Relaxed structures: P6/mmm TaB2(0001) on F-43m VFeSb(110)

11 cells of TaB2(0001) on 4 of VFeSb(110), with [5-4-10] along [1-10]; the film is strained by +4.8% and −1.8% in the plane and −1.0% along its normal. The learned potential PET-MAD placed the film on the substrate, for up to three pairs of terminations. DFT then relaxed up to 6 Å on each side of the interface, with the rest of the substrate held and the rest of the film rigid, and the same atoms of each slab alone.

The interface (88 B, 44 Fe, 44 Sb, 44 Ta and 44 V atoms), relaxed in r2SCAN+rVV10:
264
Lattice="8.1151 0 0 0 11.4766 0 0 0 48" pbc="T T F"
Sb -0.001 2.68 6.959
Sb 4.057 2.68 6.959
Sb -0.001 8.418 6.959
Sb 4.057 8.418 6.959
Fe 2.029 4.205 7.385
Fe 6.087 4.205 7.385
V 4.056 5.588 7.383
V 8.113 5.588 7.383
Fe 2.029 9.943 7.385
Fe 6.087 9.943 7.385
V 4.056 11.326 7.383
V 8.113 11.326 7.383
V 2.029 2.849 9.084
V 6.086 2.849 9.084
V 2.029 8.587 9.084
V 6.086 8.587 9.084
Fe 4.056 1.352 9.164
Fe 8.114 1.352 9.164
Fe 4.056 7.09 9.164
Fe 8.114 7.09 9.164
Sb 2.027 5.712 9.296
Sb 6.085 5.712 9.296
Sb 2.027 11.451 9.296
Sb 6.085 11.451 9.296
Sb 4.056 2.826 11.184
Sb 8.113 2.826 11.184
Sb 4.056 8.564 11.184
Sb 8.113 8.564 11.184
Fe 2.026 4.268 11.297
Fe 6.084 4.268 11.297
V 0.001 5.696 11.28
V 4.058 5.696 11.28
Fe 2.026 10.006 11.297
Fe 6.084 10.006 11.297
V 0.001 11.435 11.28
V 4.058 11.435 11.28
Sb 2.029 0 13.26
Sb 6.086 0 13.26
Fe 0 1.435 13.26
Fe 4.058 1.435 13.26
V 2.029 2.869 13.26
V 6.086 2.869 13.26
Sb 2.029 5.738 13.26
Sb 6.086 5.738 13.26
Fe 0 7.173 13.26
Fe 4.058 7.173 13.26
V 2.029 8.607 13.26
V 6.086 8.607 13.26
V 0 0 15.289
V 4.058 0 15.289
Sb 0 2.869 15.289
Sb 4.058 2.869 15.289
Fe 2.029 4.304 15.289
Fe 6.086 4.304 15.289
V 0 5.738 15.289
V 4.058 5.738 15.289
Sb 0 8.607 15.289
Sb 4.058 8.607 15.289
Fe 2.029 10.042 15.289
Fe 6.086 10.042 15.289
Sb 2.029 0 17.317
Sb 6.086 0 17.317
Fe 0 1.435 17.317
Fe 4.058 1.435 17.317
V 2.029 2.869 17.317
V 6.086 2.869 17.317
Sb 2.029 5.738 17.317
Sb 6.086 5.738 17.317
Fe 0 7.173 17.317
Fe 4.058 7.173 17.317
V 2.029 8.607 17.317
V 6.086 8.607 17.317
V 0 0 19.346
V 4.058 0 19.346
Sb 0 2.869 19.346
Sb 4.058 2.869 19.346
Fe 2.029 4.304 19.346
Fe 6.086 4.304 19.346
V 0 5.738 19.346
V 4.058 5.738 19.346
Sb 0 8.607 19.346
Sb 4.058 8.607 19.346
Fe 2.029 10.042 19.346
Fe 6.086 10.042 19.346
Sb 2.029 0 21.375
Sb 6.086 0 21.375
Fe 0 1.435 21.375
Fe 4.058 1.435 21.375
V 2.029 2.869 21.375
V 6.086 2.869 21.375
Sb 2.029 5.738 21.375
Sb 6.086 5.738 21.375
Fe 0 7.173 21.375
Fe 4.058 7.173 21.375
V 2.029 8.607 21.375
V 6.086 8.607 21.375
V 4.014 0.021 23.387
V 8.111 0.017 23.397
Sb 0.037 2.913 23.359
Sb 4.096 2.916 23.358
Fe 2.07 4.335 23.445
Fe 6.121 4.332 23.449
V 0.036 5.772 23.444
V 4.077 5.769 23.429
Sb 4.008 8.617 23.397
Sb 8.082 8.626 23.39
Fe 6.038 10.032 23.415
Fe 1.997 10.052 23.419
Fe 8.1 1.413 25.301
Sb 6.015 0.055 25.375
Fe 4.007 1.515 25.363
V 2.106 2.852 25.368
V 6.18 2.905 25.38
Fe 0.056 7.187 25.407
V 1.918 8.61 25.447
V 5.998 8.671 25.407
Sb 2.11 5.714 25.532
Sb 6.121 5.767 25.493
Fe 4.087 7.229 25.451
Sb 2.008 11.453 25.471
V 7.967 11.264 27.322
V 3.992 0.219 27.428
Sb 0.191 2.582 27.388
Sb 4.28 2.926 27.417
V 0.12 5.56 27.446
Sb 3.858 8.715 27.431
Sb 7.85 8.442 27.514
Fe 6.37 4.374 27.587
V 4.199 5.877 27.574
Fe 1.734 10.116 27.63
Fe 5.804 10.296 27.556
Fe 2.137 4.279 27.674
Ta 0.711 0.345 29.713
Ta 5.813 1.327 29.692
Ta 7.328 6.572 29.736
Ta 2.862 2.417 29.806
Ta 8.054 3.553 29.842
Ta 5.098 4.516 29.804
Ta 2.141 5.582 29.782
Ta 4.352 7.527 29.848
Ta 1.444 8.694 29.798
Ta 6.594 9.72 29.805
Ta 3.622 10.713 29.773
B 2.415 0.651 31.303
B 4.126 1.016 31.285
B 7.556 1.717 31.274
B 1.148 2.086 31.312
B 4.609 2.728 31.303
B 6.304 3.11 31.296
B 1.664 3.809 31.342
B 3.36 4.167 31.322
B 5.593 6.228 31.349
B 0.914 6.942 31.344
B 6.103 7.962 31.321
B 7.813 8.328 31.338
B 3.159 9.002 31.338
B 4.872 9.361 31.325
B 0.209 10.062 31.306
B 1.903 10.412 31.334
B 5.372 11.099 31.306
B 7.073 11.471 31.294
B 6.815 4.847 31.356
B 0.41 5.24 31.35
B 3.874 5.869 31.376
B 2.635 7.289 31.356
Ta 0.673 0.33 32.975
Ta 5.842 1.367 32.955
Ta 2.898 2.403 32.966
Ta 8.055 3.447 32.975
Ta 5.096 4.48 32.998
Ta 2.144 5.543 33.002
Ta 7.314 6.59 33.001
Ta 4.369 7.629 33
Ta 1.415 8.677 32.999
Ta 6.588 9.711 32.991
Ta 3.638 10.752 32.976
B 2.4 0.667 34.602
B 4.117 1.025 34.602
B 7.565 1.711 34.602
B 1.166 2.068 34.602
B 4.614 2.754 34.602
B 6.331 3.111 34.602
B 1.663 3.797 34.602
B 3.38 4.155 34.602
B 6.827 4.841 34.602
B 0.429 5.198 34.602
B 3.876 5.884 34.602
B 5.593 6.241 34.602
B 0.925 6.927 34.602
B 2.642 7.285 34.602
B 6.089 7.971 34.602
B 7.806 8.328 34.602
B 3.138 9.014 34.602
B 4.855 9.371 34.602
B 0.187 10.057 34.602
B 1.904 10.415 34.602
B 5.351 11.101 34.602
B 7.068 11.458 34.602
Ta 0.677 0.325 36.24
Ta 5.841 1.368 36.24
Ta 2.89 2.411 36.24
Ta 8.054 3.455 36.24
Ta 5.103 4.498 36.24
Ta 2.152 5.541 36.24
Ta 7.316 6.584 36.24
Ta 4.366 7.628 36.24
Ta 1.415 8.671 36.24
Ta 6.579 9.714 36.24
Ta 3.628 10.758 36.24
B 2.402 0.666 37.862
B 4.115 1.025 37.863
B 7.567 1.709 37.862
B 1.164 2.068 37.863
B 4.616 2.752 37.862
B 6.328 3.111 37.863
B 1.665 3.796 37.862
B 3.377 4.155 37.863
B 6.829 4.839 37.862
B 0.426 5.198 37.863
B 3.878 5.882 37.862
B 5.59 6.241 37.863
B 0.927 6.926 37.862
B 2.639 7.285 37.863
B 6.091 7.969 37.862
B 7.804 8.328 37.863
B 3.14 9.012 37.862
B 4.853 9.371 37.863
B 0.189 10.056 37.862
B 1.902 10.415 37.863
B 5.354 11.099 37.862
B 7.066 11.458 37.863
Ta 0.677 0.321 39.482
Ta 5.841 1.364 39.482
Ta 2.89 2.408 39.482
Ta 8.054 3.451 39.482
Ta 5.103 4.494 39.482
Ta 2.152 5.537 39.482
Ta 7.317 6.581 39.482
Ta 4.366 7.624 39.482
Ta 1.415 8.667 39.482
Ta 6.579 9.711 39.482
Ta 3.628 10.754 39.482
B 2.408 0.662 41.091
B 4.11 1.026 41.09
B 7.572 1.705 41.091
B 1.159 2.069 41.09
B 4.621 2.749 41.091
B 6.323 3.112 41.09
B 1.67 3.792 41.091
B 3.372 4.156 41.09
B 6.834 4.835 41.091
B 0.421 5.199 41.09
B 3.883 5.879 41.091
B 5.585 6.242 41.09
B 0.932 6.922 41.091
B 2.635 7.286 41.09
B 6.097 7.965 41.091
B 7.799 8.329 41.09
B 3.146 9.009 41.091
B 4.848 9.372 41.09
B 0.195 10.052 41.091
B 1.897 10.416 41.09
B 5.359 11.095 41.091
B 7.061 11.459 41.09

The strained slab of P6/mmm TaB2(0001) alone (88 B and 44 Ta atoms), relaxed in r2SCAN+rVV10:
132
Lattice="8.1151 0 0 0 11.4766 0 0 0 25.6" pbc="T T F"
Ta 0.681 0.338 7.208
Ta 5.846 1.381 7.208
Ta 2.895 2.424 7.208
Ta 8.059 3.468 7.208
Ta 5.108 4.511 7.208
Ta 2.157 5.554 7.208
Ta 7.321 6.597 7.208
Ta 4.37 7.641 7.208
Ta 1.419 8.684 7.208
Ta 6.583 9.728 7.208
Ta 3.632 10.771 7.208
B 2.411 0.678 8.686
B 4.116 1.04 8.686
B 7.575 1.721 8.686
B 1.165 2.084 8.686
B 4.624 2.764 8.686
B 6.329 3.127 8.686
B 1.673 3.808 8.686
B 3.378 4.17 8.686
B 6.838 4.851 8.686
B 0.427 5.214 8.686
B 3.887 5.894 8.686
B 5.591 6.257 8.686
B 0.936 6.938 8.686
B 2.64 7.301 8.686
B 6.1 7.981 8.686
B 7.804 8.344 8.686
B 3.149 9.024 8.686
B 4.853 9.387 8.686
B 0.198 10.068 8.686
B 1.902 10.43 8.686
B 5.362 11.111 8.686
B 7.067 11.474 8.686
Ta 0.681 0.338 10.352
Ta 5.846 1.381 10.352
Ta 2.895 2.424 10.352
Ta 8.059 3.467 10.352
Ta 5.108 4.511 10.352
Ta 2.157 5.554 10.352
Ta 7.321 6.598 10.352
Ta 4.37 7.641 10.352
Ta 1.419 8.684 10.352
Ta 6.583 9.727 10.352
Ta 3.632 10.771 10.352
B 2.405 0.681 11.977
B 4.122 1.038 11.978
B 7.569 1.724 11.977
B 1.171 2.081 11.978
B 4.618 2.767 11.977
B 6.335 3.124 11.978
B 1.667 3.811 11.977
B 3.384 4.168 11.978
B 6.831 4.854 11.977
B 0.433 5.211 11.978
B 3.88 5.897 11.977
B 5.597 6.254 11.978
B 0.929 6.941 11.977
B 2.646 7.298 11.978
B 6.094 7.984 11.977
B 7.811 8.341 11.978
B 3.143 9.027 11.977
B 4.86 9.384 11.978
B 0.192 10.07 11.977
B 1.909 10.428 11.978
B 5.356 11.114 11.977
B 7.073 11.471 11.978
Ta 0.681 0.338 13.616
Ta 5.846 1.381 13.616
Ta 2.895 2.424 13.616
Ta 8.059 3.468 13.616
Ta 5.108 4.511 13.616
Ta 2.157 5.554 13.616
Ta 7.321 6.598 13.616
Ta 4.37 7.641 13.616
Ta 1.419 8.684 13.616
Ta 6.583 9.727 13.616
Ta 3.632 10.771 13.616
B 2.407 0.679 15.238
B 4.12 1.038 15.238
B 7.571 1.722 15.238
B 1.169 2.081 15.238
B 4.62 2.765 15.238
B 6.333 3.124 15.238
B 1.669 3.809 15.238
B 3.382 4.168 15.238
B 6.834 4.852 15.238
B 0.431 5.211 15.238
B 3.883 5.895 15.238
B 5.595 6.254 15.238
B 0.932 6.939 15.238
B 2.644 7.298 15.238
B 6.096 7.982 15.238
B 7.808 8.341 15.238
B 3.145 9.025 15.238
B 4.857 9.384 15.238
B 0.194 10.069 15.238
B 1.906 10.428 15.238
B 5.358 11.112 15.238
B 7.071 11.471 15.238
Ta 0.681 0.334 16.858
Ta 5.846 1.377 16.858
Ta 2.895 2.421 16.858
Ta 8.059 3.464 16.858
Ta 5.108 4.507 16.858
Ta 2.157 5.551 16.858
Ta 7.321 6.594 16.858
Ta 4.37 7.637 16.858
Ta 1.419 8.681 16.858
Ta 6.583 9.724 16.858
Ta 3.632 10.767 16.858
B 2.413 0.675 18.467
B 4.115 1.039 18.465
B 7.577 1.719 18.467
B 1.164 2.082 18.465
B 4.626 2.762 18.467
B 6.328 3.126 18.465
B 1.675 3.805 18.467
B 3.377 4.169 18.465
B 6.839 4.848 18.467
B 0.426 5.212 18.465
B 3.888 5.892 18.467
B 5.59 6.255 18.465
B 0.937 6.935 18.467
B 2.639 7.299 18.465
B 6.101 7.978 18.467
B 7.803 8.342 18.465
B 3.15 9.022 18.467
B 4.852 9.385 18.465
B 0.199 10.065 18.467
B 1.901 10.429 18.465
B 5.364 11.108 18.467
B 7.066 11.472 18.465

The interface (88 B, 44 Fe, 44 Sb, 44 Ta and 44 V atoms), relaxed in r2SCAN+rVV10:
264
Lattice="8.1151 0 0 0 11.4766 0 0 0 48" pbc="T T F"
Sb -0.001 2.68 7.113
Sb 4.057 2.68 7.113
Sb -0.001 8.418 7.113
Sb 4.057 8.418 7.113
Fe 2.029 4.205 7.539
Fe 6.087 4.205 7.539
V 4.056 5.588 7.537
V 8.113 5.588 7.537
Fe 2.029 9.943 7.539
Fe 6.087 9.943 7.539
V 4.056 11.326 7.537
V 8.113 11.326 7.537
V 2.029 2.849 9.238
V 6.086 2.849 9.238
V 2.029 8.587 9.238
V 6.086 8.587 9.238
Fe 4.056 1.352 9.318
Fe 8.114 1.352 9.318
Fe 4.056 7.09 9.318
Fe 8.114 7.09 9.318
Sb 2.027 5.712 9.45
Sb 6.085 5.712 9.45
Sb 2.027 11.451 9.45
Sb 6.085 11.451 9.45
Sb 4.056 2.826 11.338
Sb 8.113 2.826 11.338
Sb 4.056 8.564 11.338
Sb 8.113 8.564 11.338
V 0.001 5.696 11.434
V 4.058 5.696 11.434
V 0.001 11.435 11.434
V 4.058 11.435 11.434
Fe 2.026 4.268 11.451
Fe 6.084 4.268 11.451
Fe 2.026 10.006 11.451
Fe 6.084 10.006 11.451
Sb 2.029 0 13.414
Sb 6.086 0 13.414
Fe 0 1.435 13.414
Fe 4.058 1.435 13.414
V 2.029 2.869 13.414
V 6.086 2.869 13.414
Sb 2.029 5.738 13.414
Sb 6.086 5.738 13.414
Fe 0 7.173 13.414
Fe 4.058 7.173 13.414
V 2.029 8.607 13.414
V 6.086 8.607 13.414
V 0 0 15.443
V 4.058 0 15.443
Sb 0 2.869 15.443
Sb 4.058 2.869 15.443
Fe 2.029 4.304 15.443
Fe 6.086 4.304 15.443
V 0 5.738 15.443
V 4.058 5.738 15.443
Sb 0 8.607 15.443
Sb 4.058 8.607 15.443
Fe 2.029 10.042 15.443
Fe 6.086 10.042 15.443
Sb 2.029 0 17.472
Sb 6.086 0 17.472
Fe 0 1.435 17.472
Fe 4.058 1.435 17.472
V 2.029 2.869 17.472
V 6.086 2.869 17.472
Sb 2.029 5.738 17.472
Sb 6.086 5.738 17.472
Fe 0 7.173 17.472
Fe 4.058 7.173 17.472
V 2.029 8.607 17.472
V 6.086 8.607 17.472
V 0 0 19.5
V 4.058 0 19.5
Sb 0 2.869 19.5
Sb 4.058 2.869 19.5
Fe 2.029 4.304 19.5
Fe 6.086 4.304 19.5
V 0 5.738 19.5
V 4.058 5.738 19.5
Sb 0 8.607 19.5
Sb 4.058 8.607 19.5
Fe 2.029 10.042 19.5
Fe 6.086 10.042 19.5
Sb 2.029 0 21.529
Sb 6.086 0 21.529
Fe 0 1.435 21.529
Fe 4.058 1.435 21.529
V 2.029 2.869 21.529
V 6.086 2.869 21.529
Sb 2.029 5.738 21.529
Sb 6.086 5.738 21.529
Fe 0 7.173 21.529
Fe 4.058 7.173 21.529
V 2.029 8.607 21.529
V 6.086 8.607 21.529
Sb 0.007 2.934 23.456
Sb 4.085 2.908 23.494
Fe 2.04 4.293 23.546
Sb 4.074 8.618 23.548
Sb 8.086 8.632 23.525
Fe 6.087 10.039 23.544
V 0.046 0.036 23.578
V 4.027 0.012 23.592
V 4.083 5.767 23.612
V 8.066 5.793 23.592
Fe 2.011 10.054 23.63
Fe 6.109 4.374 23.657
Fe 4.028 1.358 25.43
V 2.057 2.835 25.427
V 6.149 2.876 25.446
V 2.002 8.549 25.441
Sb 6.157 0.008 25.546
Fe 0.012 1.544 25.453
Sb 1.948 5.737 25.547
Fe 4.058 7.097 25.564
Fe 8.082 7.249 25.609
V 6.093 8.573 25.606
Sb 1.953 11.464 25.829
Sb 6.121 5.718 25.852
Sb 4.179 2.988 27.219
Sb 0.011 3.285 27.202
Sb 3.865 8.832 27.32
Sb 0.19 9.111 27.307
Fe 5.984 10.039 27.548
V 4.219 0.137 27.56
Fe 2.19 4.398 27.637
V 3.721 5.867 27.672
V 6.713 1.208 28.248
V 0.136 6.356 28.172
Fe 6.013 4.334 28.418
Fe 1.595 0.154 28.565
B 4.992 0.887 29.544
B 0.373 1.53 29.545
B 2.558 3.61 29.542
B 1.363 4.988 29.496
B 6.528 6.091 29.513
B 1.884 6.725 29.476
B 3.587 7.085 29.536
B 0.641 8.111 29.491
B 5.809 9.176 29.491
B 6.233 10.905 29.465
B 3.298 0.539 29.557
B 2.074 1.893 29.583
B 5.542 2.59 29.608
B 7.256 2.931 29.597
B 4.298 4.024 29.626
B 7.733 4.693 29.627
B 4.801 5.734 29.58
B 7.016 7.763 29.553
B 4.048 8.835 29.613
B 1.103 9.882 29.557
B 2.819 10.255 29.558
B 7.964 11.288 29.558
Ta 6.762 1.187 31.228
Ta 3.8 2.271 31.205
Ta 0.839 3.269 31.225
Ta 0.127 6.398 31.236
Ta 5.308 7.448 31.196
Ta 2.324 8.503 31.209
Ta 7.513 9.54 31.222
Ta 4.533 10.56 31.232
Ta 1.595 0.151 31.272
Ta 6.021 4.323 31.26
Ta 3.076 5.362 31.262
B 3.318 0.497 32.825
B 5.038 0.847 32.83
B 0.366 1.525 32.833
B 2.085 1.887 32.842
B 5.535 2.575 32.829
B 7.247 2.932 32.834
B 2.578 3.624 32.839
B 4.302 3.98 32.846
B 7.741 4.667 32.843
B 1.343 5.022 32.832
B 4.8 5.707 32.831
B 6.516 6.069 32.823
B 1.845 6.756 32.824
B 3.565 7.111 32.819
B 7.011 7.788 32.827
B 0.611 8.146 32.824
B 4.056 8.833 32.824
B 5.774 9.193 32.82
B 1.101 9.883 32.836
B 2.816 10.241 32.827
B 6.269 10.922 32.818
B 7.986 11.279 32.834
Ta 1.594 0.145 34.464
Ta 6.758 1.189 34.464
Ta 3.807 2.232 34.464
Ta 0.856 3.276 34.464
Ta 6.021 4.319 34.464
Ta 3.07 5.362 34.464
Ta 0.119 6.406 34.464
Ta 5.283 7.449 34.464
Ta 2.332 8.492 34.464
Ta 7.496 9.535 34.464
Ta 4.545 10.579 34.464
B 3.318 0.488 36.102
B 5.035 0.846 36.103
B 0.367 1.532 36.102
B 2.084 1.889 36.103
B 5.531 2.575 36.102
B 7.248 2.932 36.103
B 2.58 3.619 36.102
B 4.297 3.976 36.103
B 7.744 4.662 36.102
B 1.346 5.019 36.103
B 4.793 5.705 36.102
B 6.51 6.062 36.103
B 1.842 6.748 36.102
B 3.559 7.106 36.103
B 7.006 7.792 36.102
B 0.608 8.149 36.103
B 4.056 8.835 36.102
B 5.772 9.192 36.103
B 1.104 9.879 36.102
B 2.821 10.236 36.103
B 6.269 10.922 36.102
B 7.986 11.279 36.103
Ta 1.594 0.144 37.732
Ta 6.758 1.187 37.732
Ta 3.807 2.231 37.732
Ta 0.856 3.274 37.732
Ta 6.021 4.317 37.732
Ta 3.07 5.361 37.732
Ta 0.119 6.404 37.732
Ta 5.283 7.447 37.732
Ta 2.332 8.49 37.732
Ta 7.496 9.534 37.732
Ta 4.545 10.577 37.732
B 3.316 0.487 39.403
B 5.034 0.844 39.403
B 0.365 1.531 39.403
B 2.083 1.888 39.403
B 5.529 2.574 39.403
B 7.247 2.931 39.403
B 2.578 3.617 39.403
B 4.296 3.974 39.403
B 7.742 4.661 39.403
B 1.345 5.018 39.403
B 4.791 5.704 39.403
B 6.51 6.061 39.403
B 1.84 6.747 39.403
B 3.559 7.104 39.403
B 7.005 7.791 39.403
B 0.608 8.148 39.403
B 4.054 8.834 39.403
B 5.772 9.191 39.403
B 1.103 9.877 39.403
B 2.821 10.234 39.403
B 6.267 10.921 39.403
B 7.985 11.278 39.403
Ta 1.595 0.144 40.949
Ta 6.76 1.188 40.949
Ta 3.809 2.231 40.949
Ta 0.858 3.274 40.949
Ta 6.022 4.318 40.949
Ta 3.071 5.361 40.949
Ta 0.12 6.404 40.949
Ta 5.284 7.448 40.949
Ta 2.333 8.491 40.949
Ta 7.497 9.534 40.949
Ta 4.546 10.578 40.949

The strained slab of P6/mmm TaB2(0001) alone (88 B and 44 Ta atoms), relaxed in r2SCAN+rVV10:
132
Lattice="8.1151 0 0 0 11.4766 0 0 0 25.6" pbc="T T F"
B 3.331 0.508 7.114
B 5.04 0.873 7.114
B 0.38 1.552 7.114
B 2.089 1.916 7.114
B 5.544 2.595 7.115
B 7.254 2.96 7.114
B 2.593 3.639 7.114
B 4.303 4.003 7.114
B 7.757 4.682 7.114
B 1.351 5.046 7.114
B 4.806 5.725 7.114
B 6.516 6.09 7.114
B 1.855 6.769 7.114
B 3.565 7.133 7.114
B 7.019 7.812 7.114
B 0.614 8.176 7.114
B 4.068 8.855 7.115
B 5.778 9.22 7.114
B 1.117 9.899 7.114
B 2.827 10.263 7.114
B 6.282 10.942 7.114
B 7.991 11.306 7.114
Ta 1.603 0.169 8.757
Ta 6.768 1.212 8.757
Ta 3.817 2.256 8.757
Ta 0.866 3.299 8.757
Ta 6.03 4.342 8.757
Ta 3.079 5.386 8.757
Ta 0.128 6.429 8.757
Ta 5.292 7.472 8.757
Ta 2.341 8.516 8.757
Ta 7.505 9.559 8.757
Ta 4.554 10.602 8.757
B 3.328 0.513 10.348
B 5.043 0.869 10.349
B 0.377 1.556 10.348
B 2.092 1.912 10.349
B 5.541 2.6 10.348
B 7.256 2.955 10.348
B 2.59 3.643 10.349
B 4.305 3.999 10.348
B 7.754 4.686 10.348
B 1.355 5.042 10.349
B 4.803 5.73 10.348
B 6.519 6.085 10.349
B 1.852 6.773 10.348
B 3.568 7.129 10.348
B 7.016 7.816 10.348
B 0.617 8.172 10.348
B 4.066 8.86 10.348
B 5.781 9.215 10.349
B 1.115 9.903 10.348
B 2.83 10.258 10.349
B 6.279 10.946 10.348
B 7.994 11.302 10.349
Ta 1.603 0.169 11.983
Ta 6.768 1.213 11.983
Ta 3.817 2.256 11.983
Ta 0.866 3.299 11.983
Ta 6.03 4.343 11.983
Ta 3.079 5.386 11.983
Ta 0.128 6.429 11.983
Ta 5.292 7.473 11.983
Ta 2.341 8.516 11.983
Ta 7.505 9.559 11.983
Ta 4.554 10.602 11.983
B 3.327 0.512 13.621
B 5.044 0.869 13.622
B 0.376 1.556 13.621
B 2.093 1.913 13.622
B 5.54 2.599 13.621
B 7.257 2.956 13.622
B 2.589 3.642 13.621
B 4.306 3.999 13.622
B 7.753 4.686 13.621
B 1.355 5.043 13.622
B 4.803 5.729 13.621
B 6.519 6.086 13.622
B 1.851 6.772 13.621
B 3.568 7.129 13.622
B 7.016 7.816 13.621
B 0.617 8.173 13.622
B 4.065 8.859 13.621
B 5.782 9.216 13.622
B 1.114 9.902 13.621
B 2.831 10.259 13.622
B 6.278 10.945 13.621
B 7.995 11.303 13.622
Ta 1.603 0.168 15.251
Ta 6.768 1.211 15.251
Ta 3.817 2.254 15.251
Ta 0.866 3.297 15.251
Ta 6.03 4.341 15.251
Ta 3.079 5.384 15.251
Ta 0.128 6.428 15.251
Ta 5.292 7.471 15.251
Ta 2.341 8.514 15.251
Ta 7.505 9.557 15.251
Ta 4.554 10.601 15.251
B 3.325 0.511 16.922
B 5.043 0.868 16.923
B 0.374 1.554 16.922
B 2.092 1.911 16.923
B 5.538 2.598 16.922
B 7.257 2.955 16.923
B 2.587 3.641 16.922
B 4.306 3.998 16.923
B 7.752 4.684 16.922
B 1.355 5.042 16.923
B 4.801 5.728 16.922
B 6.519 6.085 16.923
B 1.85 6.771 16.922
B 3.568 7.128 16.923
B 7.014 7.814 16.922
B 0.617 8.171 16.923
B 4.063 8.858 16.922
B 5.781 9.215 16.923
B 1.112 9.901 16.922
B 2.83 10.258 16.923
B 6.276 10.944 16.922
B 7.994 11.301 16.923
Ta 1.605 0.168 18.468
Ta 6.769 1.211 18.468
Ta 3.818 2.255 18.468
Ta 0.867 3.298 18.468
Ta 6.031 4.341 18.468
Ta 3.08 5.385 18.468
Ta 0.129 6.428 18.468
Ta 5.293 7.471 18.468
Ta 2.342 8.515 18.468
Ta 7.507 9.558 18.468
Ta 4.556 10.601 18.468
